Relaxed structures from a DFT study of Ru(cyclo[C(CHCH3)CHCHCHCH]) adsorbed on Ru(10-11)

They can include metastable forms and reference structures, such as a clean host or a free molecule. Learned potentials proposed many of the starting structures, and made any amorphous part.

A slab (C7H8Ru57), relaxed in rev-vdW-DF2 with the first 28 atoms held:
72
Lattice="9.7555 0 0 -4.8777 9.4871 0 0 0 25" pbc="T T F"
Ru 3.493 0 6
Ru 8.371 1.355 6
Ru 3.493 2.711 6
Ru -1.385 4.066 6
Ru 3.493 5.421 6
Ru -1.385 6.777 6
Ru 3.493 8.132 6
Ru 0.866 0 6.343
Ru 5.743 1.355 6.343
Ru 0.866 2.711 6.343
Ru 5.744 4.066 6.343
Ru 0.866 5.421 6.343
Ru 5.744 6.777 6.343
Ru 0.866 8.132 6.343
Ru 7.241 0 8.058
Ru 2.363 1.355 8.058
Ru 7.241 2.711 8.058
Ru 2.363 4.066 8.058
Ru -2.515 5.421 8.058
Ru 2.363 6.777 8.058
Ru -2.515 8.132 8.058
Ru 4.614 0 8.401
Ru -0.264 1.355 8.401
Ru 4.614 2.711 8.401
Ru -0.264 4.066 8.401
Ru 4.614 5.421 8.401
Ru -0.264 6.777 8.401
Ru 4.614 8.132 8.401
Ru 6.108 1.365 10.125
Ru 1.214 2.713 10.148
Ru 1.24 5.417 10.106
Ru 1.235 8.131 10.123
Ru 6.09 4.088 10.156
Ru 6.099 6.783 10.166
Ru -3.654 9.485 10.167
Ru 3.467 1.359 10.483
Ru 8.344 2.718 10.483
Ru 3.467 4.073 10.495
Ru -1.394 5.426 10.462
Ru 3.468 6.774 10.491
Ru -1.392 8.142 10.492
Ru 3.459 9.481 10.502
Ru 0.119 1.363 12.144
Ru 4.996 2.712 12.13
Ru 0.136 4.074 12.124
Ru 4.988 0.102 12.201
Ru 5.017 5.419 12.17
Ru 0.111 6.702 12.155
Ru 5.028 8.143 12.172
Ru 7.216 1.416 12.416
Ru 2.319 2.686 12.419
Ru 7.227 4.075 12.419
Ru 2.372 0.058 12.498
Ru 2.355 5.408 12.542
Ru -2.486 6.735 12.509
Ru 2.374 8.2 12.534
Ru -0.793 8.034 13.884
C 3.743 7.561 14.189
C 3.583 6.077 14.259
H 4.726 8.031 14.403
H 4.404 5.45 14.635
C 2.198 5.826 14.669
C 2.52 8.171 14.685
C 1.565 7.116 14.973
H 2.451 9.163 15.134
H 1.883 4.917 15.183
H -0.516 5.314 15.523
C 0.289 7.334 15.608
C -0.435 6.154 16.23
H 0.273 8.257 16.216
H -1.454 6.428 16.538
H 0.095 5.792 17.13

A slab (C7H8Ru57), relaxed in rev-vdW-DF2 with the first 28 atoms held:
72
Lattice="9.7555 0 0 -4.8777 9.4871 0 0 0 25" pbc="T T F"
Ru 3.493 0 6
Ru 8.371 1.355 6
Ru 3.493 2.711 6
Ru -1.385 4.066 6
Ru 3.493 5.421 6
Ru -1.385 6.777 6
Ru 3.493 8.132 6
Ru 0.866 0 6.343
Ru 5.743 1.355 6.343
Ru 0.866 2.711 6.343
Ru 5.744 4.066 6.343
Ru 0.866 5.421 6.343
Ru 5.744 6.777 6.343
Ru 0.866 8.132 6.343
Ru 7.241 0 8.058
Ru 2.363 1.355 8.058
Ru 7.241 2.711 8.058
Ru 2.363 4.066 8.058
Ru -2.515 5.421 8.058
Ru 2.363 6.777 8.058
Ru -2.515 8.132 8.058
Ru 4.614 0 8.401
Ru -0.264 1.355 8.401
Ru 4.614 2.711 8.401
Ru -0.264 4.066 8.401
Ru 4.614 5.421 8.401
Ru -0.264 6.777 8.401
Ru 4.614 8.132 8.401
Ru 1.222 0 10.113
Ru 1.241 2.731 10.114
Ru 6.087 4.064 10.147
Ru 1.214 5.444 10.147
Ru 6.127 6.76 10.099
Ru 6.101 1.345 10.163
Ru 1.214 8.151 10.187
Ru 8.354 0.006 10.489
Ru 3.461 1.333 10.511
Ru 8.342 2.727 10.464
Ru 3.466 4.07 10.48
Ru -1.397 5.431 10.482
Ru 3.475 6.777 10.463
Ru -1.431 8.142 10.527
Ru 0.099 1.525 12.141
Ru 5.026 2.699 12.139
Ru 0.124 4.076 12.118
Ru 5.025 5.406 12.121
Ru 4.983 7.978 12.138
Ru 0.165 6.798 12.195
Ru 0.095 9.479 12.232
Ru 2.36 2.781 12.418
Ru 7.21 4.028 12.421
Ru 2.365 5.432 12.411
Ru 7.262 1.375 12.499
Ru -2.513 6.727 12.514
Ru 2.426 8.124 12.511
Ru 2.237 0.043 12.564
Ru 4.527 9.484 13.851
C -0.218 8.374 14.194
C -0.913 7.059 14.255
C -1.257 9.405 14.402
C -2.32 7.297 14.566
H -0.408 6.176 14.658
H 0.732 8.465 14.731
C -2.526 8.751 14.694
H 3.877 0.902 14.791
H -2.912 6.597 15.163
C -3.714 9.332 15.338
H 1.806 1.928 15.381
C 1.321 1.189 16.037
H -4.214 8.578 15.982
H 0.347 1.61 16.33
H 1.927 1.09 16.956

A slab (C7H8Ru57), relaxed in rev-vdW-DF2 with the first 28 atoms held:
72
Lattice="9.7555 0 0 -4.8777 9.4871 0 0 0 25" pbc="T T F"
Ru 3.493 0 6
Ru 8.371 1.355 6
Ru 3.493 2.711 6
Ru -1.385 4.066 6
Ru 3.493 5.421 6
Ru -1.385 6.777 6
Ru 3.493 8.132 6
Ru 0.866 0 6.343
Ru 5.743 1.355 6.343
Ru 0.866 2.711 6.343
Ru 5.744 4.066 6.343
Ru 0.866 5.421 6.343
Ru 5.744 6.777 6.343
Ru 0.866 8.132 6.343
Ru 7.241 0 8.058
Ru 2.363 1.355 8.058
Ru 7.241 2.711 8.058
Ru 2.363 4.066 8.058
Ru -2.515 5.421 8.058
Ru 2.363 6.777 8.058
Ru -2.515 8.132 8.058
Ru 4.614 0 8.401
Ru -0.264 1.355 8.401
Ru 4.614 2.711 8.401
Ru -0.264 4.066 8.401
Ru 4.614 5.421 8.401
Ru -0.264 6.777 8.401
Ru 4.614 8.132 8.401
Ru 1.211 0.003 10.15
Ru 6.089 1.36 10.142
Ru 1.228 2.717 10.131
Ru 6.099 4.076 10.147
Ru 1.231 8.132 10.115
Ru 1.241 5.423 10.154
Ru 6.098 6.788 10.152
Ru 3.469 1.346 10.482
Ru 8.357 2.713 10.468
Ru 3.494 4.079 10.492
Ru -1.396 5.429 10.491
Ru 3.485 6.777 10.497
Ru -1.395 8.137 10.469
Ru 3.47 9.479 10.49
Ru 0.132 1.391 12.135
Ru 4.995 2.679 12.138
Ru 0.151 9.476 12.138
Ru 0.179 4.09 12.185
Ru 5.076 5.419 12.215
Ru 0.133 6.756 12.169
Ru 5.004 8.151 12.197
Ru 2.375 0.055 12.407
Ru 7.217 1.358 12.408
Ru 2.336 2.71 12.414
Ru 7.262 3.925 12.474
Ru 2.374 5.39 12.514
Ru -2.465 6.905 12.468
Ru 2.298 8.133 12.477
Ru -1.501 5.381 13.978
C 3.781 7.898 14.212
C 4.012 5.528 14.282
C 3.007 6.626 14.281
C 5.213 7.574 14.282
C 5.357 6.103 14.413
H 3.427 8.794 14.73
H 3.791 4.57 14.755
H -3.863 8.228 14.837
H 2.159 6.571 14.97
H 5.889 3.432 15.177
C 6.49 5.529 15.188
C 6.23 4.201 15.889
H -2.908 6.3 15.905
H 7.142 3.816 16.371
H 5.461 4.304 16.678

A slab (C7H8Ru57), relaxed in rev-vdW-DF2 with the first 28 atoms held:
72
Lattice="9.7555 0 0 -4.8777 9.4871 0 0 0 25" pbc="T T F"
Ru 3.493 0 6
Ru 8.371 1.355 6
Ru 3.493 2.711 6
Ru -1.385 4.066 6
Ru 3.493 5.421 6
Ru -1.385 6.777 6
Ru 3.493 8.132 6
Ru 0.866 0 6.343
Ru 5.743 1.355 6.343
Ru 0.866 2.711 6.343
Ru 5.744 4.066 6.343
Ru 0.866 5.421 6.343
Ru 5.744 6.777 6.343
Ru 0.866 8.132 6.343
Ru 7.241 0 8.058
Ru 2.363 1.355 8.058
Ru 7.241 2.711 8.058
Ru 2.363 4.066 8.058
Ru -2.515 5.421 8.058
Ru 2.363 6.777 8.058
Ru -2.515 8.132 8.058
Ru 4.614 0 8.401
Ru -0.264 1.355 8.401
Ru 4.614 2.711 8.401
Ru -0.264 4.066 8.401
Ru 4.614 5.421 8.401
Ru -0.264 6.777 8.401
Ru 4.614 8.132 8.401
Ru 1.239 0.002 10.122
Ru 6.106 1.375 10.143
Ru 6.105 4.062 10.143
Ru 1.241 5.434 10.134
Ru 1.216 8.145 10.149
Ru 1.239 2.716 10.177
Ru 6.089 6.781 10.15
Ru 8.353 0.009 10.481
Ru 3.477 1.355 10.475
Ru -1.392 2.717 10.494
Ru 3.469 4.071 10.489
Ru -1.395 5.426 10.483
Ru 3.464 6.787 10.491
Ru -1.403 8.13 10.482
Ru 4.994 0.008 12.144
Ru 5.026 2.713 12.143
Ru 5.018 5.427 12.133
Ru 0.124 6.793 12.143
Ru 5.008 8.137 12.142
Ru 0.154 1.36 12.169
Ru 0.116 4.065 12.161
Ru 2.352 5.449 12.441
Ru -2.54 6.795 12.42
Ru 2.333 8.148 12.42
Ru -2.542 9.476 12.417
Ru 7.232 1.288 12.498
Ru 7.23 4.144 12.488
Ru 2.414 2.733 12.55
Ru -1.124 2.692 13.973
H 2.168 5.396 14.48
C 2.154 3.176 14.683
H 3.779 4.624 14.834
H 2.856 2.378 14.992
C 2.701 4.55 15.026
C 0.812 2.923 15.24
H 0.683 0.678 15.308
C 0.213 1.639 15.505
C -0.157 3.917 15.638
H -0.03 4.994 15.561
C 8.667 1.838 16.052
C -1.32 3.253 16.13
H 2.514 4.832 16.081
H 7.977 1.056 16.356
H 7.538 3.735 16.508

A slab (C7H8Ru57), relaxed in rev-vdW-DF2 with the first 28 atoms held:
72
Lattice="9.7555 0 0 -4.8777 9.4871 0 0 0 25" pbc="T T F"
Ru 3.493 0 6
Ru 8.371 1.355 6
Ru 3.493 2.711 6
Ru -1.385 4.066 6
Ru 3.493 5.421 6
Ru -1.385 6.777 6
Ru 3.493 8.132 6
Ru 0.866 0 6.343
Ru 5.743 1.355 6.343
Ru 0.866 2.711 6.343
Ru 5.744 4.066 6.343
Ru 0.866 5.421 6.343
Ru 5.744 6.777 6.343
Ru 0.866 8.132 6.343
Ru 7.241 0 8.058
Ru 2.363 1.355 8.058
Ru 7.241 2.711 8.058
Ru 2.363 4.066 8.058
Ru -2.515 5.421 8.058
Ru 2.363 6.777 8.058
Ru -2.515 8.132 8.058
Ru 4.614 0 8.401
Ru -0.264 1.355 8.401
Ru 4.614 2.711 8.401
Ru -0.264 4.066 8.401
Ru 4.614 5.421 8.401
Ru -0.264 6.777 8.401
Ru 4.614 8.132 8.401
Ru 6.111 1.363 10.13
Ru 6.094 4.077 10.126
Ru 1.236 5.413 10.124
Ru 6.092 6.778 10.119
Ru 1.226 0.008 10.163
Ru 1.213 2.721 10.158
Ru 1.226 8.14 10.152
Ru 8.358 0.028 10.503
Ru 3.473 1.349 10.48
Ru 8.35 2.725 10.497
Ru 3.48 4.072 10.468
Ru -1.39 5.391 10.491
Ru 3.469 6.792 10.481
Ru -1.411 8.127 10.487
Ru 4.991 2.72 12.123
Ru 4.985 5.417 12.131
Ru 5.013 8.146 12.137
Ru 4.985 0.017 12.188
Ru 0.151 1.358 12.193
Ru 0.168 6.8 12.178
Ru 0.142 4.095 12.258
Ru 2.414 2.71 12.41
Ru 2.384 5.45 12.421
Ru 2.369 8.165 12.437
Ru 2.408 0.067 12.497
Ru 7.199 1.34 12.453
Ru 7.2 4.103 12.5
Ru -2.58 6.753 12.464
Ru -1.1 7.787 13.942
C -0.373 2.837 14.079
C 7.898 2.806 14.182
H 0.215 1.971 14.438
C 0.056 4.194 14.436
H 7.39 1.896 14.585
C 7.464 4.123 14.663
H 1.028 4.403 14.891
C -1.124 4.956 14.86
H 6.516 4.297 15.171
C -1.089 6.249 15.487
H -3.22 6.52 15.88
H -0.093 6.476 15.909
C -2.252 6.655 16.384
H -2.183 7.712 16.683
H -2.267 6.059 17.315
